Relaxed structures from a DFT study of these cases:
- a 2-atom Cu cluster on bare rutile TiO2(110)
- a single Cu adatom on bare rutile TiO2(110)
- a 3-atom Cu cluster on bare rutile TiO2(110)
- a 4-atom Cu cluster on bare rutile TiO2(110)
- a 5-atom Cu cluster on bare rutile TiO2(110)
- a 6-atom Cu cluster on bare rutile TiO2(110)

They can include metastable forms and reference structures, such as a clean host or a free molecule. Learned potentials proposed many of the starting structures, and made any amorphous part.

A slab (Cu3H12O78Ti36, net moment 0.2 μB), relaxed in PBEsol with the first 54 atoms held:
129
Lattice="10.9719 0 0 3.3121 10.4601 0 0 0 28.6" pbc="T T F"
H 0.693 0.504 2
H 3.074 2.247 2
H 5.455 3.991 2
H 7.836 5.734 2
H 10.216 7.477 2
H 12.597 9.221 2
H 6.2 1.511 2.433
O 2.484 1.582 2.391
O 4.865 3.325 2.391
H 8.581 3.255 2.433
H 10.962 4.998 2.433
O 7.245 5.068 2.391
H 2.371 6.741 2.433
O 9.626 6.812 2.391
H 4.751 8.485 2.433
O 12.007 8.555 2.391
H 7.132 10.228 2.433
O 3.415 10.298 2.391
O 6.676 0.872 3.001
O 9.057 2.615 3.001
O 11.438 4.358 3.001
O 2.846 6.102 3.001
O 5.227 7.845 3.001
O 7.608 9.588 3.001
Ti 0 0 4.27
Ti 5.486 0 4.27
O 9.032 0.152 4.27
O 4.321 1.591 4.27
Ti 2.381 1.743 4.27
Ti 7.867 1.743 4.27
O 11.413 1.895 4.27
O 6.701 3.335 4.27
Ti 4.761 3.487 4.27
Ti 10.247 3.487 4.27
O 2.821 3.639 4.27
O 9.082 5.078 4.27
Ti 1.656 5.23 4.27
Ti 7.142 5.23 4.27
O 5.202 5.382 4.27
O 11.463 6.822 4.27
Ti 4.037 6.973 4.27
Ti 9.523 6.973 4.27
O 7.583 7.125 4.27
O 2.871 8.565 4.27
Ti 6.417 8.717 4.27
Ti 11.903 8.717 4.27
O 9.964 8.869 4.27
O 5.252 10.308 4.27
O 6.676 0.872 5.538
O 9.057 2.615 5.538
O 11.438 4.358 5.538
O 2.846 6.102 5.538
O 5.227 7.845 5.538
O 7.608 9.588 5.538
O 2.399 1.732 6.3
O 4.789 3.484 6.309
O 7.161 5.221 6.316
O 9.54 6.964 6.316
O 11.916 8.703 6.311
O 3.331 10.45 6.306
Ti 1.228 0.851 7.463
Ti 3.6 2.588 7.461
Ti 5.982 4.333 7.47
Ti 8.363 6.077 7.471
Ti 10.743 7.82 7.472
Ti 13.126 9.564 7.456
O 8.638 0.695 7.558
Ti 6.699 0.852 7.633
O 4.74 1.032 7.559
O 11.023 2.44 7.564
O 7.119 2.776 7.572
O 2.432 4.185 7.55
O 9.497 4.519 7.565
O 4.812 5.927 7.564
Ti 2.871 6.079 7.633
O 11.882 6.266 7.561
O 7.191 7.667 7.557
O 3.287 8.003 7.567
O 9.577 9.413 7.553
O 5.67 9.75 7.573
Ti 9.083 2.595 7.672
Ti 11.459 4.34 7.673
Ti 5.252 7.826 7.672
Ti 7.633 9.564 7.673
O 2.408 1.75 8.822
O 4.775 3.482 8.849
O 3.311 10.446 8.831
O 7.163 5.23 8.867
O 9.536 6.968 8.865
O 11.912 8.708 8.86
O 6.683 0.853 9.54
O 9.076 2.615 9.55
O 11.438 4.377 9.543
O 2.853 6.083 9.54
O 5.256 7.832 9.55
O 7.649 9.552 9.544
Ti 2.339 1.695 10.627
Ti 4.787 3.488 10.632
Ti 11.924 8.714 10.645
Ti 3.304 10.436 10.613
Ti 7.16 5.225 10.653
Ti 9.533 6.964 10.651
O 11.429 1.833 10.903
Ti 1.695 5.305 10.945
O 5.217 10.316 10.895
Ti 8.9 10.451 10.945
O 9.062 0.099 10.977
O 4.332 1.634 10.978
Ti 7.902 1.761 11.004
O 6.704 3.378 10.983
Ti 10.262 3.502 11.001
O 2.884 3.611 10.983
O 9.09 5.117 11.019
O 5.263 5.346 10.989
O 11.443 6.848 11.016
Ti 4.082 6.977 11.004
O 7.641 7.096 11.024
O 2.848 8.583 10.971
Ti 6.454 8.702 11.001
O 10.002 8.816 11.021
O 6.694 0.878 12.072
O 9.098 2.608 12.082
O 11.574 4.233 12.114
O 2.874 6.095 12.072
O 5.249 7.864 12.082
O 7.547 9.732 12.114
Cu 3.568 1.011 12.835
Cu 2.059 3.071 12.836
Cu 2.196 1.588 14.549

A slab (Cu3H12O78Ti36, net moment 0.3 μB), relaxed in rev-vdW-DF2 with the first 54 atoms held:
129
Lattice="10.9719 0 0 3.3121 10.4601 0 0 0 28.6" pbc="T T F"
H 0.693 0.504 2
H 3.074 2.247 2
H 5.455 3.991 2
H 7.836 5.734 2
H 10.216 7.477 2
H 12.597 9.221 2
H 6.2 1.511 2.433
O 2.484 1.582 2.391
O 4.865 3.325 2.391
H 8.581 3.255 2.433
H 10.962 4.998 2.433
O 7.245 5.068 2.391
H 2.371 6.741 2.433
O 9.626 6.812 2.391
H 4.751 8.485 2.433
O 12.007 8.555 2.391
H 7.132 10.228 2.433
O 3.415 10.298 2.391
O 6.676 0.872 3.001
O 9.057 2.615 3.001
O 11.438 4.358 3.001
O 2.846 6.102 3.001
O 5.227 7.845 3.001
O 7.608 9.588 3.001
Ti 0 0 4.27
Ti 5.486 0 4.27
O 9.032 0.152 4.27
O 4.321 1.591 4.27
Ti 2.381 1.743 4.27
Ti 7.867 1.743 4.27
O 11.413 1.895 4.27
O 6.701 3.335 4.27
Ti 4.761 3.487 4.27
Ti 10.247 3.487 4.27
O 2.821 3.639 4.27
O 9.082 5.078 4.27
Ti 1.656 5.23 4.27
Ti 7.142 5.23 4.27
O 5.202 5.382 4.27
O 11.463 6.822 4.27
Ti 4.037 6.973 4.27
Ti 9.523 6.973 4.27
O 7.583 7.125 4.27
O 2.871 8.565 4.27
Ti 6.417 8.717 4.27
Ti 11.903 8.717 4.27
O 9.964 8.869 4.27
O 5.252 10.308 4.27
O 6.676 0.872 5.538
O 9.057 2.615 5.538
O 11.438 4.358 5.538
O 2.846 6.102 5.538
O 5.227 7.845 5.538
O 7.608 9.588 5.538
O 2.404 1.728 6.311
O 4.793 3.478 6.319
O 7.166 5.216 6.326
O 9.545 6.958 6.327
O 11.921 8.698 6.323
O 3.333 10.443 6.316
Ti 1.216 0.864 7.482
Ti 3.59 2.603 7.481
Ti 5.973 4.348 7.49
Ti 8.354 6.09 7.493
Ti 10.733 7.834 7.494
Ti 13.115 9.578 7.48
O 8.642 0.691 7.58
O 4.743 1.03 7.588
O 11.025 2.434 7.585
O 7.122 2.773 7.599
O 2.436 4.181 7.573
O 9.499 4.515 7.594
O 4.815 5.922 7.584
O 11.884 6.262 7.59
O 7.194 7.663 7.579
O 3.289 8 7.595
O 9.58 9.409 7.575
O 5.671 9.746 7.6
Ti 6.692 0.861 7.666
Ti 9.076 2.603 7.711
Ti 11.452 4.347 7.71
Ti 2.864 6.089 7.666
Ti 5.246 7.834 7.711
Ti 7.626 9.573 7.711
O 2.406 1.745 8.856
O 4.778 3.481 8.882
O 7.165 5.228 8.902
O 9.538 6.966 8.899
O 11.914 8.707 8.896
O 3.317 10.446 8.867
O 6.688 0.847 9.584
O 9.079 2.608 9.596
O 11.442 4.366 9.585
O 2.858 6.078 9.584
O 5.258 7.826 9.596
O 7.648 9.547 9.585
Ti 2.361 1.699 10.666
Ti 4.791 3.482 10.673
Ti 7.165 5.22 10.695
Ti 9.54 6.96 10.694
Ti 11.93 8.71 10.689
Ti 3.315 10.436 10.658
O 9.067 0.098 11.028
O 4.331 1.623 11.016
O 11.44 1.835 10.959
O 6.709 3.369 11.03
O 2.882 3.602 11.026
Ti 1.709 5.298 10.999
O 5.264 5.342 11.038
O 2.857 8.578 11.02
O 5.23 10.314 10.95
Ti 8.906 10.455 11
Ti 7.912 1.757 11.07
Ti 10.274 3.497 11.064
O 9.097 5.109 11.065
O 11.451 6.84 11.062
Ti 4.089 6.976 11.069
O 7.643 7.093 11.073
Ti 6.461 8.701 11.063
O 10.005 8.815 11.069
O 6.693 0.876 12.146
O 2.88 6.083 12.146
O 9.106 2.604 12.158
O 11.577 4.237 12.183
O 5.255 7.862 12.158
O 7.558 9.724 12.183
Cu 3.572 0.979 12.974
Cu 2.051 3.074 12.969
Cu 2.365 1.708 14.783

A slab (Cu4H12O78Ti36), relaxed in r2SCAN+rVV10 with the first 54 atoms held:
130
Lattice="10.9719 0 0 3.3121 10.4601 0 0 0 28.6" pbc="T T F"
H 0.693 0.504 2
H 3.074 2.247 2
H 5.455 3.991 2
H 7.836 5.734 2
H 10.216 7.477 2
H 12.597 9.221 2
H 6.2 1.511 2.433
O 2.484 1.582 2.391
O 4.865 3.325 2.391
H 8.581 3.255 2.433
H 10.962 4.998 2.433
O 7.245 5.068 2.391
H 2.371 6.741 2.433
O 9.626 6.812 2.391
H 4.751 8.485 2.433
O 12.007 8.555 2.391
H 7.132 10.228 2.433
O 3.415 10.298 2.391
O 6.676 0.872 3.001
O 9.057 2.615 3.001
O 11.438 4.358 3.001
O 2.846 6.102 3.001
O 5.227 7.845 3.001
O 7.608 9.588 3.001
Ti 0 0 4.27
Ti 5.486 0 4.27
O 9.032 0.152 4.27
O 4.321 1.591 4.27
Ti 2.381 1.743 4.27
Ti 7.867 1.743 4.27
O 11.413 1.895 4.27
O 6.701 3.335 4.27
Ti 4.761 3.487 4.27
Ti 10.247 3.487 4.27
O 2.821 3.639 4.27
O 9.082 5.078 4.27
Ti 1.656 5.23 4.27
Ti 7.142 5.23 4.27
O 5.202 5.382 4.27
O 11.463 6.822 4.27
Ti 4.037 6.973 4.27
Ti 9.523 6.973 4.27
O 7.583 7.125 4.27
O 2.871 8.565 4.27
Ti 6.417 8.717 4.27
Ti 11.903 8.717 4.27
O 9.964 8.869 4.27
O 5.252 10.308 4.27
O 6.676 0.872 5.538
O 9.057 2.615 5.538
O 11.438 4.358 5.538
O 2.846 6.102 5.538
O 5.227 7.845 5.538
O 7.608 9.588 5.538
O 2.421 1.725 6.299
O 4.776 3.448 6.294
O 7.171 5.203 6.29
O 9.556 6.952 6.302
O 11.93 8.692 6.302
O 3.345 10.442 6.297
Ti 5.948 4.275 7.443
Ti 8.371 6.023 7.442
Ti 13.18 9.55 7.431
O 8.649 0.694 7.523
Ti 1.294 0.867 7.502
O 11.015 2.44 7.536
O 2.423 4.191 7.541
O 4.814 5.932 7.515
O 7.197 7.662 7.521
Ti 10.76 7.805 7.463
O 9.58 9.398 7.525
O 4.761 1.015 7.593
Ti 3.603 2.541 7.573
O 7.128 2.754 7.582
O 9.506 4.505 7.57
O 11.888 6.251 7.57
Ti 5.279 7.795 7.625
O 3.301 7.997 7.565
O 5.681 9.727 7.57
Ti 6.725 0.822 7.665
Ti 9.098 2.558 7.658
Ti 11.483 4.316 7.664
Ti 2.884 6.058 7.663
Ti 7.647 9.536 7.663
O 2.368 1.736 8.816
O 4.765 3.545 8.803
O 7.166 5.248 8.811
O 9.546 6.962 8.849
O 11.914 8.704 8.849
O 14.265 10.449 8.835
O 6.775 0.75 9.533
O 9.105 2.549 9.546
O 11.467 4.333 9.544
O 2.881 6.086 9.534
O 5.286 7.786 9.525
O 7.677 9.493 9.522
O 4.365 1.55 10.61
Ti 7.175 5.186 10.59
Ti 9.566 6.922 10.634
Ti 11.923 8.676 10.632
Ti 3.302 10.424 10.619
Ti 4.787 3.389 10.682
Ti 2.38 1.609 10.825
O 6.758 3.343 10.8
O 2.849 3.544 10.885
O 5.318 5.353 10.941
Ti 4.062 6.954 10.949
O 5.193 10.221 10.866
Ti 8.85 10.412 10.915
O 9.05 0.061 11.027
Ti 7.929 1.731 10.983
O 11.438 1.788 10.961
Ti 10.284 3.456 11
O 9.114 5.081 10.951
Ti 1.684 5.17 10.976
O 11.486 6.819 10.986
O 7.676 7.062 10.993
O 2.855 8.545 10.961
Ti 6.439 8.6 10.954
O 10.017 8.799 11.015
O 6.539 1.026 12.102
O 9.072 2.594 12.078
O 11.516 4.285 12.082
O 3.001 5.942 12.104
O 5.259 7.802 12.064
O 7.589 9.624 12.081
Cu 4.449 4.654 12.912
Cu 3.376 0.572 13.011
Cu 5.366 2.396 13.032
Cu 3.013 2.802 13.038

A slab (Cu4H12O78Ti36, net moment 1.4 μB), relaxed in r2SCAN+rVV10 with the first 54 atoms held:
130
Lattice="10.9719 0 0 3.3121 10.4601 0 0 0 28.6" pbc="T T F"
H 0.693 0.504 2
H 3.074 2.247 2
H 5.455 3.991 2
H 7.836 5.734 2
H 10.216 7.477 2
H 12.597 9.221 2
H 6.2 1.511 2.433
O 2.484 1.582 2.391
O 4.865 3.325 2.391
H 8.581 3.255 2.433
H 10.962 4.998 2.433
O 7.245 5.068 2.391
H 2.371 6.741 2.433
O 9.626 6.812 2.391
H 4.751 8.485 2.433
O 12.007 8.555 2.391
H 7.132 10.228 2.433
O 3.415 10.298 2.391
O 6.676 0.872 3.001
O 9.057 2.615 3.001
O 11.438 4.358 3.001
O 2.846 6.102 3.001
O 5.227 7.845 3.001
O 7.608 9.588 3.001
Ti 0 0 4.27
Ti 5.486 0 4.27
O 9.032 0.152 4.27
O 4.321 1.591 4.27
Ti 2.381 1.743 4.27
Ti 7.867 1.743 4.27
O 11.413 1.895 4.27
O 6.701 3.335 4.27
Ti 4.761 3.487 4.27
Ti 10.247 3.487 4.27
O 2.821 3.639 4.27
O 9.082 5.078 4.27
Ti 1.656 5.23 4.27
Ti 7.142 5.23 4.27
O 5.202 5.382 4.27
O 11.463 6.822 4.27
Ti 4.037 6.973 4.27
Ti 9.523 6.973 4.27
O 7.583 7.125 4.27
O 2.871 8.565 4.27
Ti 6.417 8.717 4.27
Ti 11.903 8.717 4.27
O 9.964 8.869 4.27
O 5.252 10.308 4.27
O 6.676 0.872 5.538
O 9.057 2.615 5.538
O 11.438 4.358 5.538
O 2.846 6.102 5.538
O 5.227 7.845 5.538
O 7.608 9.588 5.538
O 2.41 1.719 6.301
O 4.788 3.464 6.293
O 7.168 5.2 6.287
O 9.56 6.952 6.294
O 11.938 8.696 6.305
O 3.338 10.434 6.304
Ti 1.243 0.848 7.447
O 8.646 0.685 7.53
O 11.026 2.436 7.534
Ti 3.619 2.62 7.488
Ti 5.968 4.335 7.493
O 4.805 5.929 7.549
Ti 8.335 6.065 7.456
O 7.195 7.677 7.528
Ti 10.738 7.808 7.451
O 9.578 9.41 7.535
Ti 13.114 9.581 7.468
O 4.75 1.012 7.584
Ti 9.09 2.591 7.638
O 7.136 2.761 7.591
O 2.425 4.183 7.553
O 9.507 4.497 7.594
O 11.886 6.247 7.589
O 3.3 7.992 7.583
Ti 7.644 9.556 7.63
O 5.682 9.739 7.579
Ti 6.693 0.854 7.651
Ti 11.467 4.324 7.669
Ti 2.868 6.09 7.666
Ti 5.247 7.823 7.662
O 4.752 3.478 8.82
O 7.146 5.286 8.8
O 9.538 6.991 8.833
O 2.371 1.734 8.85
O 11.931 8.705 8.866
O 3.327 10.449 8.866
O 6.746 0.789 9.543
O 9.143 2.496 9.547
O 5.264 7.824 9.549
O 7.658 9.527 9.55
O 11.478 4.296 9.562
O 2.873 6.085 9.561
Ti 2.389 1.721 10.635
O 6.74 3.303 10.638
Ti 7.19 5.135 10.63
Ti 9.565 6.941 10.614
Ti 11.956 8.662 10.648
Ti 3.339 10.428 10.647
Ti 4.779 3.387 10.688
O 9.133 5.089 10.826
O 4.277 1.536 10.897
Ti 7.957 1.688 10.886
O 5.234 5.282 10.895
O 9.093 0.083 11.042
O 11.44 1.81 11.046
O 2.859 3.545 10.968
Ti 10.328 3.48 10.997
Ti 1.717 5.209 11.021
O 11.495 6.829 10.977
Ti 4.082 6.94 10.977
O 7.703 7.085 11.011
O 2.902 8.568 11.009
Ti 6.459 8.737 10.96
O 10.061 8.815 11.011
O 5.243 10.296 10.986
Ti 8.846 10.372 10.979
O 6.653 0.936 12.098
O 8.921 2.777 12.108
O 11.462 4.344 12.096
O 2.952 6.018 12.103
O 5.385 7.686 12.116
O 7.647 9.559 12.083
Cu 6.841 6.408 12.857
Cu 5.882 2.388 13.048
Cu 7.697 4.098 13.028
Cu 5.34 4.618 13.07

A slab (Cu4H12O78Ti36, net moment 1.9 μB), relaxed in r2SCAN+rVV10 with the first 54 atoms held:
130
Lattice="10.9719 0 0 3.3121 10.4601 0 0 0 28.6" pbc="T T F"
H 0.693 0.504 2
H 3.074 2.247 2
H 5.455 3.991 2
H 7.836 5.734 2
H 10.216 7.477 2
H 12.597 9.221 2
H 6.2 1.511 2.433
O 2.484 1.582 2.391
O 4.865 3.325 2.391
H 8.581 3.255 2.433
H 10.962 4.998 2.433
O 7.245 5.068 2.391
H 2.371 6.741 2.433
O 9.626 6.812 2.391
H 4.751 8.485 2.433
O 12.007 8.555 2.391
H 7.132 10.228 2.433
O 3.415 10.298 2.391
O 6.676 0.872 3.001
O 9.057 2.615 3.001
O 11.438 4.358 3.001
O 2.846 6.102 3.001
O 5.227 7.845 3.001
O 7.608 9.588 3.001
Ti 0 0 4.27
Ti 5.486 0 4.27
O 9.032 0.152 4.27
O 4.321 1.591 4.27
Ti 2.381 1.743 4.27
Ti 7.867 1.743 4.27
O 11.413 1.895 4.27
O 6.701 3.335 4.27
Ti 4.761 3.487 4.27
Ti 10.247 3.487 4.27
O 2.821 3.639 4.27
O 9.082 5.078 4.27
Ti 1.656 5.23 4.27
Ti 7.142 5.23 4.27
O 5.202 5.382 4.27
O 11.463 6.822 4.27
Ti 4.037 6.973 4.27
Ti 9.523 6.973 4.27
O 7.583 7.125 4.27
O 2.871 8.565 4.27
Ti 6.417 8.717 4.27
Ti 11.903 8.717 4.27
O 9.964 8.869 4.27
O 5.252 10.308 4.27
O 6.676 0.872 5.538
O 9.057 2.615 5.538
O 11.438 4.358 5.538
O 2.846 6.102 5.538
O 5.227 7.845 5.538
O 7.608 9.588 5.538
O 2.405 1.738 6.297
O 4.782 3.482 6.305
O 7.158 5.224 6.309
O 9.532 6.965 6.305
O 11.913 8.707 6.296
O 3.333 10.455 6.287
Ti 1.207 0.859 7.469
Ti 3.582 2.598 7.471
Ti 5.965 4.343 7.463
Ti 8.353 6.089 7.469
Ti 10.74 7.84 7.452
Ti 13.131 9.586 7.463
O 8.637 0.709 7.572
O 4.749 1.025 7.573
O 11.014 2.449 7.564
Ti 9.066 2.607 7.639
O 7.121 2.772 7.563
O 2.425 4.194 7.568
Ti 11.453 4.35 7.643
O 9.501 4.519 7.553
O 4.801 5.928 7.562
Ti 2.863 6.096 7.636
O 11.88 6.256 7.562
O 7.188 7.676 7.567
O 3.292 7.993 7.56
O 9.569 9.421 7.572
O 5.679 9.74 7.573
Ti 6.69 0.86 7.669
Ti 5.247 7.832 7.675
Ti 7.621 9.578 7.654
O 2.419 1.746 8.831
O 11.916 8.691 8.836
O 3.327 10.43 8.8
O 4.789 3.484 8.863
O 7.155 5.226 8.87
O 9.526 6.966 8.868
O 11.418 4.377 9.548
O 6.69 0.885 9.566
O 9.039 2.676 9.552
O 2.853 6.11 9.558
O 5.25 7.804 9.557
O 7.625 9.564 9.563
Ti 10.953 0.025 10.629
Ti 2.394 1.736 10.637
Ti 4.77 3.473 10.649
Ti 9.522 6.987 10.649
Ti 11.908 8.703 10.617
Ti 7.145 5.231 10.652
O 11.454 1.886 10.76
O 9.03 0.097 10.864
Ti 10.216 3.519 10.887
O 2.885 3.624 10.945
O 5.256 10.356 10.855
O 4.329 1.64 10.977
Ti 7.833 1.73 11
O 6.71 3.38 11.029
O 9.058 5.105 11.027
Ti 1.682 5.265 10.974
O 5.25 5.355 11.017
O 11.419 6.838 10.986
Ti 4.05 6.937 10.98
O 7.6 7.082 11.018
O 2.825 8.59 10.965
Ti 6.454 8.731 10.974
O 9.988 8.82 10.981
Ti 8.802 10.456 11.018
O 6.703 0.855 12.101
O 9.221 2.43 12.114
O 11.478 4.307 12.102
O 2.851 6.108 12.085
O 5.12 7.991 12.13
O 7.587 9.606 12.094
Cu 3.964 9.409 12.906
Cu 10.43 1.127 13.021
Cu 1.172 2.92 13.176
Cu 1.602 0.814 13.944

A slab (Cu4H12O78Ti36, net moment 2 μB), relaxed in r2SCAN+rVV10 with the first 54 atoms held:
130
Lattice="10.9719 0 0 3.3121 10.4601 0 0 0 28.6" pbc="T T F"
H 0.693 0.504 2
H 3.074 2.247 2
H 5.455 3.991 2
H 7.836 5.734 2
H 10.216 7.477 2
H 12.597 9.221 2
H 6.2 1.511 2.433
O 2.484 1.582 2.391
O 4.865 3.325 2.391
H 8.581 3.255 2.433
H 10.962 4.998 2.433
O 7.245 5.068 2.391
H 2.371 6.741 2.433
O 9.626 6.812 2.391
H 4.751 8.485 2.433
O 12.007 8.555 2.391
H 7.132 10.228 2.433
O 3.415 10.298 2.391
O 6.676 0.872 3.001
O 9.057 2.615 3.001
O 11.438 4.358 3.001
O 2.846 6.102 3.001
O 5.227 7.845 3.001
O 7.608 9.588 3.001
Ti 0 0 4.27
Ti 5.486 0 4.27
O 9.032 0.152 4.27
O 4.321 1.591 4.27
Ti 2.381 1.743 4.27
Ti 7.867 1.743 4.27
O 11.413 1.895 4.27
O 6.701 3.335 4.27
Ti 4.761 3.487 4.27
Ti 10.247 3.487 4.27
O 2.821 3.639 4.27
O 9.082 5.078 4.27
Ti 1.656 5.23 4.27
Ti 7.142 5.23 4.27
O 5.202 5.382 4.27
O 11.463 6.822 4.27
Ti 4.037 6.973 4.27
Ti 9.523 6.973 4.27
O 7.583 7.125 4.27
O 2.871 8.565 4.27
Ti 6.417 8.717 4.27
Ti 11.903 8.717 4.27
O 9.964 8.869 4.27
O 5.252 10.308 4.27
O 6.676 0.872 5.538
O 9.057 2.615 5.538
O 11.438 4.358 5.538
O 2.846 6.102 5.538
O 5.227 7.845 5.538
O 7.608 9.588 5.538
O 2.419 1.738 6.3
O 4.784 3.473 6.308
O 7.16 5.213 6.309
O 9.539 6.954 6.305
O 11.918 8.693 6.291
O 3.348 10.448 6.283
Ti 13.129 9.577 7.423
O 8.635 0.696 7.543
Ti 1.239 0.866 7.455
O 11.017 2.441 7.535
Ti 3.595 2.61 7.49
Ti 5.965 4.332 7.477
Ti 8.342 6.084 7.466
Ti 10.732 7.827 7.457
O 4.747 1.018 7.579
Ti 9.085 2.598 7.601
O 7.128 2.768 7.564
O 2.428 4.192 7.563
O 9.506 4.505 7.575
O 4.804 5.925 7.562
O 11.882 6.243 7.588
O 7.196 7.675 7.566
O 3.299 7.998 7.58
O 9.575 9.419 7.569
O 5.681 9.74 7.592
Ti 6.691 0.856 7.654
Ti 11.457 4.345 7.666
Ti 2.867 6.092 7.666
Ti 5.252 7.822 7.689
Ti 7.628 9.575 7.681
O 0.008 0.016 8.786
O 2.389 1.757 8.848
O 11.929 8.696 8.815
O 4.777 3.48 8.859
O 7.153 5.23 8.86
O 9.53 6.963 8.855
O 9.076 2.595 9.54
O 6.689 0.885 9.57
O 11.456 4.295 9.572
O 2.883 6.09 9.574
O 5.272 7.782 9.565
O 7.644 9.56 9.585
Ti 7.154 5.239 10.65
Ti 9.545 6.966 10.638
Ti 11.93 8.668 10.591
Ti 3.351 10.426 10.566
Ti 2.476 1.742 10.658
Ti 4.753 3.447 10.667
Ti 7.885 1.844 10.838
O 9.062 0.086 10.878
O 11.452 6.822 10.946
O 2.873 8.593 10.946
O 5.257 10.309 10.889
O 6.734 3.369 11.011
O 2.868 3.613 11.048
Ti 10.307 3.558 10.99
O 9.071 5.094 10.996
Ti 1.717 5.226 11.04
Ti 4.099 6.899 10.984
O 7.622 7.076 11.02
Ti 6.485 8.74 10.999
O 10.024 8.808 10.964
O 4.365 1.593 11.058
O 11.474 1.812 11.13
O 5.278 5.355 11.053
Ti 8.861 10.448 11.059
O 6.835 0.771 12.147
O 9.148 2.506 12.106
O 11.451 4.358 12.118
O 2.868 6.134 12.11
O 7.645 9.572 12.118
O 5.137 7.984 12.154
Cu 10.589 1.242 12.85
Cu 3.85 9.255 12.922
Cu 8.48 0.198 12.985
Cu 13.452 10.18 14.545

A slab (Cu4H12O78Ti36), relaxed in r2SCAN+rVV10 with the first 54 atoms held:
130
Lattice="10.9719 0 0 3.3121 10.4601 0 0 0 28.6" pbc="T T F"
H 0.693 0.504 2
H 3.074 2.247 2
H 5.455 3.991 2
H 7.836 5.734 2
H 10.216 7.477 2
H 12.597 9.221 2
H 6.2 1.511 2.433
O 2.484 1.582 2.391
O 4.865 3.325 2.391
H 8.581 3.255 2.433
H 10.962 4.998 2.433
O 7.245 5.068 2.391
H 2.371 6.741 2.433
O 9.626 6.812 2.391
H 4.751 8.485 2.433
O 12.007 8.555 2.391
H 7.132 10.228 2.433
O 3.415 10.298 2.391
O 6.676 0.872 3.001
O 9.057 2.615 3.001
O 11.438 4.358 3.001
O 2.846 6.102 3.001
O 5.227 7.845 3.001
O 7.608 9.588 3.001
Ti 0 0 4.27
Ti 5.486 0 4.27
O 9.032 0.152 4.27
O 4.321 1.591 4.27
Ti 2.381 1.743 4.27
Ti 7.867 1.743 4.27
O 11.413 1.895 4.27
O 6.701 3.335 4.27
Ti 4.761 3.487 4.27
Ti 10.247 3.487 4.27
O 2.821 3.639 4.27
O 9.082 5.078 4.27
Ti 1.656 5.23 4.27
Ti 7.142 5.23 4.27
O 5.202 5.382 4.27
O 11.463 6.822 4.27
Ti 4.037 6.973 4.27
Ti 9.523 6.973 4.27
O 7.583 7.125 4.27
O 2.871 8.565 4.27
Ti 6.417 8.717 4.27
Ti 11.903 8.717 4.27
O 9.964 8.869 4.27
O 5.252 10.308 4.27
O 6.676 0.872 5.538
O 9.057 2.615 5.538
O 11.438 4.358 5.538
O 2.846 6.102 5.538
O 5.227 7.845 5.538
O 7.608 9.588 5.538
O 2.422 1.726 6.298
O 4.776 3.449 6.295
O 7.17 5.203 6.29
O 9.557 6.952 6.302
O 11.93 8.691 6.301
O 3.345 10.442 6.296
Ti 8.362 6.035 7.44
Ti 13.171 9.559 7.43
O 8.649 0.692 7.521
Ti 1.285 0.874 7.509
O 11.015 2.44 7.538
O 2.424 4.19 7.541
Ti 5.944 4.282 7.455
O 4.814 5.933 7.516
O 7.198 7.662 7.52
Ti 10.759 7.804 7.466
O 9.58 9.398 7.521
O 4.76 1.014 7.595
Ti 3.597 2.551 7.562
O 7.125 2.753 7.584
O 9.506 4.504 7.571
O 11.889 6.251 7.567
Ti 5.268 7.804 7.63
O 3.302 7.998 7.565
O 5.684 9.729 7.574
Ti 6.723 0.824 7.653
Ti 9.092 2.569 7.665
Ti 11.476 4.319 7.667
Ti 2.883 6.059 7.662
Ti 7.644 9.541 7.652
O 2.366 1.738 8.816
O 4.765 3.548 8.806
O 7.166 5.247 8.811
O 9.548 6.961 8.85
O 11.915 8.704 8.849
O 14.266 10.449 8.835
O 6.774 0.749 9.533
O 9.102 2.549 9.544
O 11.469 4.334 9.543
O 2.88 6.083 9.533
O 5.283 7.788 9.526
O 7.679 9.493 9.525
O 4.364 1.546 10.602
Ti 7.175 5.187 10.594
Ti 9.573 6.915 10.636
Ti 11.925 8.677 10.634
Ti 3.306 10.431 10.621
Ti 4.794 3.382 10.69
Ti 2.393 1.601 10.82
O 6.761 3.344 10.801
O 2.849 3.541 10.892
O 5.322 5.356 10.945
O 5.191 10.22 10.868
Ti 8.857 10.404 10.896
O 9.051 0.061 11.03
Ti 7.929 1.727 10.986
O 11.439 1.788 10.958
Ti 10.292 3.454 11.008
O 9.116 5.081 10.954
Ti 1.695 5.172 10.975
O 11.489 6.82 10.989
Ti 4.066 6.967 10.951
O 7.679 7.062 10.997
O 2.855 8.545 10.965
Ti 6.454 8.602 10.96
O 10.02 8.796 11.021
O 6.538 1.029 12.098
O 9.074 2.594 12.08
O 11.519 4.286 12.084
O 3.005 5.943 12.104
O 5.263 7.801 12.067
O 7.587 9.632 12.081
Cu 4.484 4.669 12.89
Cu 3.39 0.587 13.018
Cu 5.385 2.397 13.028
Cu 3.04 2.823 13
